Relaxed structures: Pnma CaTiO3(100) on Fd-3m Ca2Nb2O7(110)

2 cells of CaTiO3(100) on 1 of Ca2Nb2O7(110), with [010] along [1-10]; the film is strained by −2.9% and −3.4% in the plane and +2.4% along its normal. The learned potential PET-MAD placed the film on the substrate, for up to three pairs of terminations. DFT then relaxed up to 6 Å on each side of the interface, with the rest of the substrate held and the rest of the film rigid, and the same atoms of each slab alone.

The interface (48 Ca, 20 Nb, 154 O and 28 Ti atoms), relaxed in r2SCAN+rVV10:
250
Lattice="7.3645 0 0 0 10.415 0 0 0 53.76" pbc="T T F"
O 1.492 2.868 7.429
O 5.863 2.868 7.437
Nb 7.36 3.786 7.929
Ca 3.673 4.006 7.985
O 1.39 5.416 8.199
O 5.986 5.421 8.198
O 3.684 6.147 9.387
Ca 1.875 1.319 9.638
Ca 5.483 1.318 9.641
O 3.678 2.783 9.708
O 0.001 3.284 9.739
O 0 7.291 9.662
O 3.681 10.117 9.697
Nb 1.745 6.417 9.753
Nb 5.614 6.416 9.755
O 7.363 0.307 9.907
O 2.253 7.931 10.91
O 5.115 7.932 10.912
O 1.471 5.232 11.146
O 5.891 5.231 11.147
Nb 3.682 9.238 11.291
Ca 0.001 9.172 11.449
Nb 0 3.808 11.629
Ca 3.682 3.805 11.671
O 1.462 2.675 11.942
O 5.9 2.676 11.939
O 2.259 0.065 11.966
O 5.102 0.066 11.969
O 0 0.596 13.374
Nb 1.841 1.302 13.374
Nb 5.523 1.302 13.374
O 3.682 2.008 13.374
O 0 4.612 13.374
O 3.682 5.207 13.374
Ca 1.841 6.509 13.374
Ca 5.523 6.509 13.374
O 0 7.811 13.374
O 3.682 8.407 13.374
O 2.262 0 14.793
O 5.102 0 14.793
O 1.42 2.604 14.793
O 5.945 2.604 14.793
Nb 0 3.906 15.215
Ca 3.682 3.906 15.215
Ca 0 9.113 15.215
Nb 3.682 9.113 15.215
O 1.42 5.207 15.636
O 5.945 5.207 15.636
O 2.262 7.811 15.636
O 5.102 7.811 15.636
O 0 0 17.056
Ca 1.841 1.302 17.056
Ca 5.523 1.302 17.056
O 3.682 2.604 17.056
O 0 3.2 17.056
O 3.682 5.803 17.056
Nb 1.841 6.509 17.056
Nb 5.523 6.509 17.056
O 0 7.215 17.056
O 3.682 9.819 17.056
O 1.42 5.207 18.476
O 5.945 5.207 18.476
O 2.262 7.811 18.476
O 5.102 7.811 18.476
Nb 0 3.906 18.897
Ca 3.682 3.906 18.897
Ca 0 9.113 18.897
Nb 3.682 9.113 18.897
O 2.262 0 19.318
O 5.102 0 19.318
O 1.42 2.604 19.318
O 5.945 2.604 19.318
O 0.026 0.633 20.737
Nb 5.575 1.219 20.715
Nb 1.932 1.279 20.691
O 3.709 2.042 20.717
O 0.1 4.639 20.744
O 3.65 5.232 20.731
Ca 1.849 6.613 20.676
Ca 5.422 6.677 20.71
O 3.608 8.49 20.714
O 7.345 7.887 20.785
O 5.094 0.039 22.128
O 1.495 2.687 22.134
O 5.978 2.664 22.117
O 2.241 0.107 22.188
Ca 3.765 3.756 22.445
Nb 0.027 3.797 22.473
O 5.864 5.27 22.746
Ca 7.341 9.269 22.712
Nb 3.655 9.284 22.837
O 4.963 7.868 22.946
O 1.482 5.298 23.018
O 2.118 8.026 23.208
Nb 5.556 6.414 24.163
Nb 1.713 6.534 24.329
O 0.016 0.325 24.384
O 0.214 3.317 24.42
O 7.195 7.351 24.364
Ca 1.947 1.355 24.538
O 3.828 2.728 24.479
O 3.721 10.03 24.477
O 3.592 6.257 24.754
Ca 5.49 1.106 25.075
O 5.907 5.068 25.367
O 1.048 5.711 25.966
Ca 3.912 4.182 26.144
Nb 0.147 3.934 26.184
O 1.664 2.937 26.721
O 6.231 2.766 26.916
O 5.742 0.093 27.586
O 2.394 0.133 27.662
O 2.634 5.359 27.839
O 5.738 5.35 27.807
Ca 0.393 1.237 28.099
O 4.088 8.446 28.304
O 4.053 3.211 28.37
Ca 0.448 6.423 28.375
O 0.405 8.854 28.393
Ti 2.321 9.099 28.647
Ti 5.854 9.09 28.639
Ti 2.299 3.873 28.748
O 0.394 4.104 28.677
Ti 5.812 3.827 28.763
Ca 4.083 1.09 28.931
Ca 4.132 6.372 29.107
O 1.894 2.108 29.814
O 6.271 2.125 29.817
O 1.982 7.321 29.876
O 6.206 7.324 29.873
O 2.523 9.915 30.283
O 5.644 9.929 30.255
O 2.544 4.681 30.41
O 5.574 4.69 30.402
Ca 0.396 3.637 31.139
Ca 0.404 8.803 31.111
O 4.082 1.49 31.297
Ti 2.203 1.156 31.424
Ti 5.952 1.154 31.444
O 4.084 6.732 31.436
Ti 2.228 6.352 31.478
Ti 5.944 6.35 31.486
O 0.396 0.606 31.61
O 0.398 5.842 31.616
Ca 4.08 9.018 31.813
Ca 4.072 3.767 31.855
O 1.914 2.619 32.609
O 6.246 2.62 32.61
O 1.895 7.838 32.636
O 6.268 7.842 32.635
O 2.565 0.016 33.09
O 5.596 0.019 33.083
O 2.552 5.225 33.135
O 5.614 5.226 33.134
Ca 0.401 1.167 33.969
Ca 0.401 6.374 33.969
O 4.081 3.273 34.136
O 4.081 8.48 34.136
Ti 2.241 3.708 34.262
Ti 5.923 3.706 34.263
Ti 2.241 8.915 34.262
Ti 5.923 8.913 34.263
O 0.399 4.139 34.387
O 0.399 9.347 34.387
Ca 4.081 1.039 34.554
Ca 4.081 6.246 34.554
O 1.927 2.175 35.427
O 6.236 2.176 35.428
O 1.927 7.383 35.427
O 6.236 7.384 35.428
O 2.553 4.781 35.882
O 5.606 4.779 35.881
O 2.553 9.988 35.882
O 5.606 9.987 35.881
Ca 0.399 3.641 36.757
Ca 0.399 8.849 36.757
O 4.082 1.535 36.923
O 4.082 6.742 36.923
Ti 2.241 1.102 37.048
Ti 5.924 1.103 37.048
Ti 2.241 6.309 37.048
Ti 5.924 6.311 37.048
O 0.399 0.669 37.173
O 0.399 5.877 37.173
Ca 4.083 3.772 37.342
Ca 4.083 8.979 37.342
O 1.926 2.633 38.213
O 6.236 2.633 38.214
O 1.926 7.84 38.213
O 6.236 7.84 38.214
O 2.554 0.03 38.669
O 5.611 0.027 38.667
O 2.554 5.238 38.669
O 5.611 5.235 38.667
Ca 0.401 1.167 39.542
Ca 0.401 6.374 39.542
O 4.081 3.273 39.709
O 4.081 8.48 39.709
Ti 2.241 3.708 39.835
Ti 5.923 3.706 39.836
Ti 2.241 8.915 39.835
Ti 5.923 8.913 39.836
O 0.399 4.139 39.96
O 0.399 9.347 39.96
Ca 4.081 1.039 40.127
Ca 4.081 6.246 40.127
O 1.927 2.175 41
O 6.236 2.176 41
O 1.927 7.383 41
O 6.236 7.384 41
O 2.573 4.774 41.457
O 5.589 4.775 41.456
O 2.573 9.982 41.457
O 5.589 9.983 41.456
Ca 0.399 3.603 42.288
Ca 0.399 8.81 42.288
O 4.081 1.556 42.505
O 4.081 6.763 42.505
Ti 2.258 1.031 42.637
Ti 5.906 1.032 42.638
Ti 2.258 6.239 42.637
Ti 5.906 6.24 42.638
O 0.399 0.695 42.729
O 0.399 5.903 42.729
Ca 4.082 3.782 42.948
Ca 4.082 8.99 42.948
O 1.97 2.685 43.774
O 6.193 2.685 43.774
O 1.97 7.893 43.774
O 6.193 7.892 43.774
O 2.507 0.044 44.215
O 5.656 0.044 44.214
O 2.507 5.251 44.215
O 5.656 5.252 44.214
Ca 0.401 1.006 45.134
Ca 0.401 6.213 45.134
Ti 2.169 3.466 45.426
Ti 5.993 3.465 45.427
Ti 2.169 8.673 45.426
Ti 5.993 8.672 45.427
Ca 4.08 0.952 45.695
O 4.082 3.754 45.707
Ca 4.08 6.159 45.695
O 4.082 8.961 45.707
O 0.4 4.085 45.797
O 0.4 9.292 45.797
O 2.136 1.965 46.332
O 6.028 1.963 46.331
O 2.136 7.172 46.332
O 6.028 7.17 46.331

The strained slab of Pnma CaTiO3(100) alone (28 Ca, 84 O and 28 Ti atoms), relaxed in r2SCAN+rVV10:
140
Lattice="7.3645 0 0 0 10.415 0 0 0 32" pbc="T T F"
O 2.347 0.22 6.715
O 5.799 0.22 6.715
O 2.347 5.427 6.715
O 5.799 5.427 6.716
O 4.073 3.294 7.249
O 4.073 8.501 7.249
Ca 0.39 1.224 7.347
Ca 0.39 6.431 7.348
O 0.391 3.663 7.367
O 0.391 8.87 7.367
Ti 2.31 3.929 7.619
Ti 5.836 3.928 7.619
Ti 2.31 9.136 7.619
Ti 5.836 9.136 7.619
Ca 4.073 1.172 7.928
Ca 4.073 6.379 7.928
O 1.966 2.138 8.82
O 6.18 2.138 8.82
O 1.966 7.346 8.82
O 6.18 7.345 8.82
O 2.512 4.711 9.272
O 5.634 4.711 9.272
O 2.512 9.919 9.272
O 5.634 9.919 9.272
Ca 0.39 3.608 10.074
Ca 0.39 8.815 10.074
O 4.073 1.491 10.326
O 4.073 6.698 10.326
Ti 2.212 1.158 10.411
Ti 5.933 1.157 10.412
Ti 2.212 6.366 10.411
Ti 5.933 6.365 10.412
O 0.391 0.624 10.539
O 0.391 5.831 10.538
Ca 4.073 3.793 10.767
Ca 4.073 9.001 10.767
O 1.892 2.627 11.576
O 6.253 2.627 11.577
O 1.892 7.835 11.576
O 6.253 7.834 11.577
O 2.547 0.015 12.058
O 5.597 0.015 12.058
O 2.547 5.223 12.058
O 5.598 5.222 12.058
Ca 0.392 1.167 12.918
Ca 0.392 6.374 12.918
O 4.072 3.273 13.085
O 4.072 8.48 13.085
Ti 2.232 3.708 13.211
Ti 5.914 3.706 13.212
Ti 2.232 8.915 13.211
Ti 5.914 8.913 13.212
O 0.39 4.139 13.336
O 0.39 9.347 13.336
Ca 4.072 1.039 13.503
Ca 4.072 6.246 13.503
O 1.918 2.175 14.376
O 6.227 2.176 14.376
O 1.918 7.383 14.376
O 6.227 7.384 14.376
O 2.544 4.781 14.83
O 5.598 4.779 14.83
O 2.544 9.988 14.83
O 5.598 9.987 14.83
Ca 0.39 3.641 15.705
Ca 0.39 8.849 15.705
O 4.073 1.535 15.872
O 4.073 6.742 15.872
Ti 2.232 1.102 15.997
Ti 5.915 1.103 15.997
Ti 2.232 6.309 15.997
Ti 5.915 6.311 15.997
O 0.391 0.669 16.122
O 0.391 5.877 16.122
Ca 4.074 3.772 16.29
Ca 4.074 8.979 16.29
O 1.917 2.633 17.162
O 6.228 2.633 17.162
O 1.917 7.84 17.162
O 6.228 7.84 17.162
O 2.546 0.03 17.618
O 5.602 0.027 17.616
O 2.546 5.238 17.618
O 5.602 5.235 17.616
Ca 0.392 1.167 18.491
Ca 0.392 6.374 18.491
O 4.072 3.273 18.657
O 4.072 8.48 18.657
Ti 2.232 3.708 18.784
Ti 5.914 3.706 18.784
Ti 2.232 8.915 18.784
Ti 5.914 8.913 18.784
O 0.39 4.139 18.909
O 0.39 9.347 18.909
Ca 4.072 1.039 19.076
Ca 4.072 6.246 19.076
O 1.918 2.175 19.948
O 6.227 2.176 19.949
O 1.918 7.383 19.948
O 6.227 7.384 19.949
O 2.564 4.774 20.406
O 5.58 4.775 20.405
O 2.564 9.982 20.406
O 5.58 9.983 20.405
Ca 0.39 3.603 21.236
Ca 0.39 8.81 21.236
O 4.072 1.556 21.454
O 4.072 6.763 21.454
Ti 2.249 1.031 21.586
Ti 5.897 1.032 21.587
Ti 2.249 6.239 21.586
Ti 5.897 6.24 21.587
O 0.39 0.695 21.678
O 0.39 5.903 21.678
Ca 4.073 3.782 21.897
Ca 4.073 8.99 21.897
O 1.961 2.685 22.723
O 6.185 2.685 22.723
O 1.961 7.893 22.723
O 6.185 7.892 22.723
O 2.498 0.044 23.164
O 5.647 0.044 23.163
O 2.498 5.251 23.164
O 5.647 5.252 23.163
Ca 0.392 1.006 24.083
Ca 0.392 6.213 24.083
Ti 2.16 3.466 24.375
Ti 5.985 3.465 24.375
Ti 2.16 8.673 24.375
Ti 5.985 8.672 24.375
Ca 4.072 0.952 24.643
Ca 4.072 6.159 24.643
O 4.074 3.754 24.656
O 0.391 4.085 24.746
O 4.074 8.961 24.656
O 0.391 9.292 24.746
O 2.127 1.965 25.281
O 6.019 1.963 25.28
O 2.127 7.172 25.281
O 6.019 7.17 25.28
